Relaxed surfaces of KC16Ca4Hg2Ga (P-3m1)

Miller indices refer to the conventional cell with roughly a = 5.0 Å, c = 17.1 Å. A slab's termination, or an adsorbate's site, needn't be the most stable one. Unless it was free, the lattice is the bulk crystal's, which may come from another functional.

A (0001) slab (32 C, 8 Ca, 2 Ga, 4 Hg and 2 K atoms), relaxed in r2SCAN+rVV10:
48
Lattice="4.9611 0 0 0 8.5928 0 0 0 32.7369" pbc="T T F"
K 0 0.052 7.54
C 1.239 4.989 10.138
C 3.722 4.989 10.138
C 2.481 5.708 10.131
C 1.244 0.699 10.19
C 3.717 0.699 10.19
C 0 1.419 10.198
C 2.481 1.416 10.185
C 0 2.845 10.177
C 2.481 2.842 10.161
C 1.239 3.559 10.151
C 3.722 3.559 10.151
C 0 5.704 10.163
C 0 7.133 10.165
C 2.481 7.136 10.164
C 1.244 7.853 10.171
C 3.717 7.853 10.171
Ca 2.481 4.433 12.534
Ca 0 8.393 12.596
Hg 0 2.763 13.78
Hg 2.481 7.215 14.261
Ca 2.481 1.683 15.178
Ca 0 5.497 15.268
Ga 0 8.564 15.74
Ga 2.481 4.325 16.996
Ca 2.481 7.393 17.469
Ca 0 2.614 17.559
Hg 0 5.674 18.476
Hg 2.481 1.533 18.957
Ca 2.481 4.497 20.141
Ca 0 8.456 20.203
C 2.481 2.878 22.539
C 1.237 3.597 22.547
C 3.724 3.597 22.547
C 1.242 0.738 22.586
C 3.719 0.738 22.586
C 0 1.454 22.576
C 2.481 1.451 22.56
C 0 2.881 22.552
C 1.236 5.036 22.566
C 3.725 5.036 22.566
C 0 5.753 22.573
C 2.481 5.757 22.572
C 0 7.181 22.606
C 2.481 7.186 22.574
C 1.242 7.9 22.599
C 3.719 7.9 22.599
K 2.481 4.245 25.196

A (0001) slab (64 C, 16 Ca, 4 Ga, 8 Hg and 4 K atoms), relaxed in r2SCAN+rVV10:
96
Lattice="4.9611 0 0 0 8.5928 0 0 0 49.9138" pbc="T T F"
K 0 0.023 7.303
C 2.481 1.397 9.947
C 0 2.826 9.938
C 2.481 2.824 9.924
C 1.239 3.54 9.914
C 3.722 3.54 9.914
C 1.239 4.971 9.902
C 3.722 4.971 9.902
C 0 5.685 9.928
C 2.481 5.689 9.895
C 0 7.114 9.931
C 2.481 7.118 9.929
C 1.244 7.835 9.935
C 3.717 7.835 9.935
C 1.244 0.681 9.952
C 3.717 0.681 9.952
C 0 1.4 9.959
Ca 2.481 4.412 12.299
Ca 0 8.373 12.363
Hg 0 2.741 13.541
Hg 2.481 7.196 14.033
Ca 2.481 1.663 14.948
Ca 0 5.474 15.037
Ga 0 8.543 15.506
Ga 2.481 4.303 16.774
Ca 2.481 7.37 17.241
Ca 0 2.587 17.333
Hg 0 5.645 18.245
Hg 2.481 1.51 18.741
Ca 2.481 4.472 19.923
Ca 0 8.43 19.971
C 1.243 0.719 22.328
C 3.718 0.719 22.328
C 0 1.435 22.322
C 2.481 1.432 22.328
C 0 2.863 22.329
C 2.481 2.86 22.31
C 1.237 3.576 22.321
C 3.724 3.576 22.321
C 1.237 5.011 22.339
C 3.724 5.011 22.339
C 0 5.725 22.347
C 2.481 5.73 22.341
C 2.481 7.16 22.339
C 1.243 7.874 22.342
C 3.718 7.874 22.342
C 0 7.155 22.355
K 0 0.038 24.96
K 2.481 4.258 24.954
C 1.243 0.72 27.592
C 3.718 0.72 27.592
C 0 1.437 27.604
C 2.481 1.434 27.585
C 0 2.864 27.586
C 2.481 2.861 27.592
C 1.237 3.577 27.586
C 3.724 3.577 27.586
C 1.237 5.015 27.572
C 3.724 5.015 27.572
C 0 5.729 27.575
C 2.481 5.734 27.559
C 0 7.159 27.573
C 2.481 7.164 27.567
C 1.244 7.878 27.575
C 3.717 7.878 27.575
Ca 2.481 4.459 29.943
Ca 0 8.417 29.991
Hg 0 2.786 31.173
Hg 2.481 7.244 31.669
Ca 2.481 1.709 32.581
Ca 0 5.519 32.673
Ga 0 8.587 33.14
Ga 2.481 4.347 34.408
Ca 2.481 7.415 34.877
Ca 0 2.633 34.966
Hg 0 5.693 35.881
Hg 2.481 1.555 36.372
Ca 2.481 4.516 37.551
Ca 0 8.477 37.615
C 1.242 0.757 40
C 3.719 0.757 40
C 0 1.473 39.99
C 2.481 1.47 39.975
C 0 2.9 39.967
C 2.481 2.896 39.955
C 1.237 3.616 39.962
C 3.724 3.616 39.962
C 1.236 5.054 39.979
C 3.725 5.054 39.979
C 0 5.771 39.985
C 2.481 5.775 39.983
C 0 7.2 40.018
C 2.481 7.204 39.986
C 1.242 7.918 40.012
C 3.719 7.918 40.012
K 2.481 4.273 42.611

A (0001) slab (16 C, 4 Ca, 1 Ga, 2 Hg and 1 K atoms), relaxed in r2SCAN+rVV10 with the first 5 atoms held:
24
Lattice="4.9611 0 0 -2.4805 4.2964 0 0 0 30.1198" pbc="T T F"
Ca 0 0 12.806
Hg 0 2.864 14.206
Ca 2.481 1.432 15.263
Ga 0 0 16.368
Ca 0 2.864 17.474
K 0 0 7.706
C 1.243 0.718 10.409
C 3.718 0.718 10.409
C 0 1.436 10.407
C 2.481 1.432 10.408
C 0 2.864 10.402
C 2.481 2.861 10.409
C -1.237 3.578 10.407
C 1.237 3.578 10.407
Hg 2.481 1.432 18.532
Ca 0 0 19.912
C 1.242 0.717 22.378
C 3.719 0.717 22.378
C 0 1.434 22.376
C 2.481 1.432 22.362
C 0 2.864 22.357
C 2.481 2.862 22.378
C -1.238 3.579 22.376
C 1.238 3.579 22.376

A (11-23) slab (80 C, 20 Ca, 5 Ga, 10 Hg and 5 K atoms), relaxed in r2SCAN+rVV10 with the first 43 atoms held:
120
Lattice="8.5928 0 0 4.2964 18.7196 0 0 0 26.9357" pbc="T T F"
C 5.732 14.338 11.381
C 7.161 14.342 11.382
C 10.025 14.346 11.384
C 11.453 14.34 11.382
Ca 2.864 8.895 11.726
Ca 4.296 3.626 12.146
Hg 5.729 9.865 12.146
C 0.718 0.931 12.327
C 3.578 0.927 12.332
C 5.014 0.929 12.333
C 7.875 0.929 12.326
K 4.296 16.747 12.425
C 3.579 13.844 12.522
C 5.014 13.846 12.523
C 7.875 13.847 12.516
C 9.311 13.849 12.517
Hg 7.161 4.91 12.703
Ca 8.593 11.15 12.703
Ca 1.432 5.88 13.123
C 1.436 0.435 13.467
C 2.864 0.429 13.465
C 5.729 0.433 13.467
C 7.157 0.437 13.468
Ga 4.296 6.895 13.563
C 5.729 13.36 13.66
C 7.157 13.354 13.658
C 10.028 13.352 13.657
C 11.457 13.356 13.659
Ca 7.161 7.909 14.002
Ca 8.593 2.639 14.422
Hg 10.025 8.879 14.422
C 5.014 18.662 14.609
C 7.875 18.663 14.602
C 9.311 18.665 14.603
C 12.171 18.66 14.608
K 8.593 15.761 14.701
C 3.579 12.861 14.792
C 5.014 12.863 14.793
C 7.875 12.858 14.798
C 9.311 12.86 14.799
Hg 2.864 3.924 14.979
Ca 4.296 10.164 14.979
Ca 5.729 4.894 15.399
K 6.476 18.267 7.285
C 3.675 2.469 7.777
C 4.907 2.606 7.846
K 10.837 18.363 7.864
C 7.927 15.909 8.027
C 9.269 15.971 8.048
Ca 8.778 3.896 8.143
C 3.66 15.89 8.072
C 4.955 15.87 8.064
Ca 8.922 13.43 8.166
Ca 10.18 8.022 8.482
C 1.405 1.998 8.771
C 2.79 2.079 8.824
C 5.805 2.296 8.896
C 7.194 2.303 8.872
Ga 4.141 9.517 9.113
Ca 7.02 10.098 9.112
C 5.753 15.343 9.115
C 7.169 15.37 9.125
C 11.447 15.402 9.138
C 10.03 15.472 9.168
Hg 9.968 10.864 9.759
C 0.73 1.683 9.968
C 3.581 1.747 10.005
C 5.012 1.809 10.026
C 7.861 1.777 9.999
C 5.014 14.841 10.24
Hg 2.821 5.661 10.252
Hg 8.533 6.06 10.286
C 3.586 14.863 10.25
C 7.884 14.893 10.277
C 9.308 14.933 10.296
Ca 5.6 6.963 10.532
Ca 4.118 12.166 10.504
C 1.431 1.332 11.16
C 2.861 1.334 11.169
C 5.732 1.378 11.186
C 7.163 1.373 11.175
Ga 8.44 8.547 11.245
C 10.031 18.141 15.727
C 11.453 18.144 15.728
C 5.726 18.192 15.747
C 7.147 18.183 15.743
Ga 8.582 5.924 15.839
C 7.172 12.223 15.87
C 10.026 12.211 15.855
C 2.864 12.274 15.889
C 5.739 12.281 15.897
Ca 2.967 6.988 16.337
Ca 4.26 1.538 16.68
C 7.884 11.405 16.802
C 9.332 11.367 16.767
C 3.577 11.514 16.879
C 5.033 11.559 16.918
C 7.87 17.731 16.908
C 9.299 17.688 16.889
C 12.16 17.657 16.875
C 5.016 17.763 16.915
C 10.089 10.296 17.356
C 2.879 10.361 17.38
C 7.15 10.457 17.581
Ga 3.974 4.184 17.748
C 5.774 10.573 17.656
Hg 6.714 3.109 17.835
Ca 1.025 4.177 18.047
Ca 8.557 8.523 17.992
K 4.487 14.905 18.146
C 11.484 17.229 18.052
C 10.105 17.303 18.057
C 7.065 17.488 18.118
C 5.683 17.546 18.154
Hg 4.494 8.847 18.307
Ca 5.84 6.059 18.903
Ca 8.325 0.246 19.096
C 9.205 17.087 19.132
Hg 2.581 6.636 19.231
C 7.978 17.196 19.159

A (11-22) slab (80 C, 20 Ca, 5 Ga, 10 Hg and 5 K atoms), relaxed in r2SCAN+rVV10 with the first 50 atoms held:
120
Lattice="8.5928 0 0 0 17.879 0 0 0 28.9268" pbc="T T F"
Ga 0 6.875 12.08
K 4.296 15.814 12.08
Ca 2.864 7.937 12.387
C 3.579 12.947 12.546
C 5.014 12.949 12.547
C 7.875 12.949 12.54
C 0.718 12.951 12.541
Hg 5.729 8.952 12.68
C 7.161 0.449 12.806
C 1.432 0.454 12.808
C 2.861 0.457 12.809
C 5.732 0.455 12.808
Ca 0 10.297 13.069
Ca 4.296 2.764 13.475
C 1.436 12.604 13.735
C 2.864 12.607 13.736
C 5.729 12.611 13.737
C 7.157 12.606 13.736
Hg 7.161 4.109 13.863
C 0.718 0.114 13.997
C 3.578 0.11 14.003
C 5.014 0.112 14.003
C 7.875 0.112 13.997
Ca 1.432 5.124 14.157
Ga 4.296 6.186 14.463
K 0 15.126 14.463
Ca 7.161 7.248 14.77
C 0.718 12.261 14.93
C 3.579 12.26 14.924
C 5.014 12.262 14.924
C 7.875 12.259 14.929
Hg 1.432 8.264 15.063
C 1.436 17.646 15.191
C 2.864 17.64 15.19
C 5.729 17.644 15.191
C 7.157 17.648 15.192
Ca 4.296 9.609 15.452
Ca 0 2.075 15.858
C 1.432 11.923 16.12
C 2.861 11.917 16.119
C 5.732 11.915 16.118
C 7.161 11.919 16.119
Hg 2.864 3.42 16.246
C 0.718 17.303 16.386
C 3.578 17.303 16.38
C 5.014 17.305 16.381
C 7.875 17.301 16.386
Ca 5.729 4.436 16.54
Ga 0 5.498 16.847
K 4.296 14.438 16.847
C 4.906 13.841 7.85
C 3.679 13.963 7.859
Ca 0.266 12.266 7.987
C 5.821 13.678 8.915
C 7.206 13.67 8.895
Hg 7.373 5.806 8.95
C 2.784 13.893 8.96
C 1.406 14.015 8.969
K 8.547 16.662 9.04
Ca 1.744 6.778 9.153
C 3.679 1.587 9.432
C 4.91 1.649 9.455
Ga 4.387 8.1 9.839
Ca 7.228 8.766 9.881
Ca 0.13 3.044 10.041
C 5.016 13.549 10.14
C 7.869 13.592 10.149
Hg 1.495 9.712 10.159
C 3.588 13.608 10.155
C 0.73 13.704 10.178
C 1.399 1.085 10.397
C 2.783 1.159 10.441
C 7.201 1.249 10.448
C 5.814 1.263 10.473
Ca 4.239 11.007 10.748
Hg 2.654 4.846 11.403
C 1.434 13.334 11.369
C 2.857 13.318 11.366
C 5.74 13.259 11.352
C 7.163 13.277 11.352
C 0.732 0.742 11.595
C 3.58 0.81 11.617
C 5.015 0.831 11.623
C 7.862 0.783 11.607
Ca 5.66 5.825 11.591
Ca 2.933 6.548 17.336
C 3.578 11.541 17.304
C 0.731 11.59 17.32
C 5.013 11.562 17.31
C 7.861 11.631 17.331
Hg 5.939 7.527 17.524
C 5.736 16.933 17.561
C 7.159 16.917 17.558
C 1.43 16.974 17.574
C 2.853 16.993 17.575
Ca 4.353 1.366 18.178
C 1.392 11.124 18.479
C 2.779 11.11 18.453
C 5.81 11.214 18.486
C 7.194 11.287 18.529
C 7.863 16.548 18.749
Hg 7.097 2.661 18.768
C 5.005 16.643 18.772
C 0.724 16.659 18.778
C 3.576 16.703 18.786
Ca 8.463 9.329 18.885
Ca 1.365 3.606 19.046
Ga 4.206 4.273 19.088
C 3.682 10.724 19.472
C 4.914 10.786 19.495
Ca 6.849 5.595 19.773
K 0.046 13.589 19.887
Hg 1.22 6.567 19.977
C 7.187 16.237 19.957
C 5.809 16.359 19.967
C 1.386 16.581 20.031
C 2.772 16.574 20.012
Ca 8.327 0.107 20.94
C 4.914 16.288 21.068
C 3.687 16.411 21.077
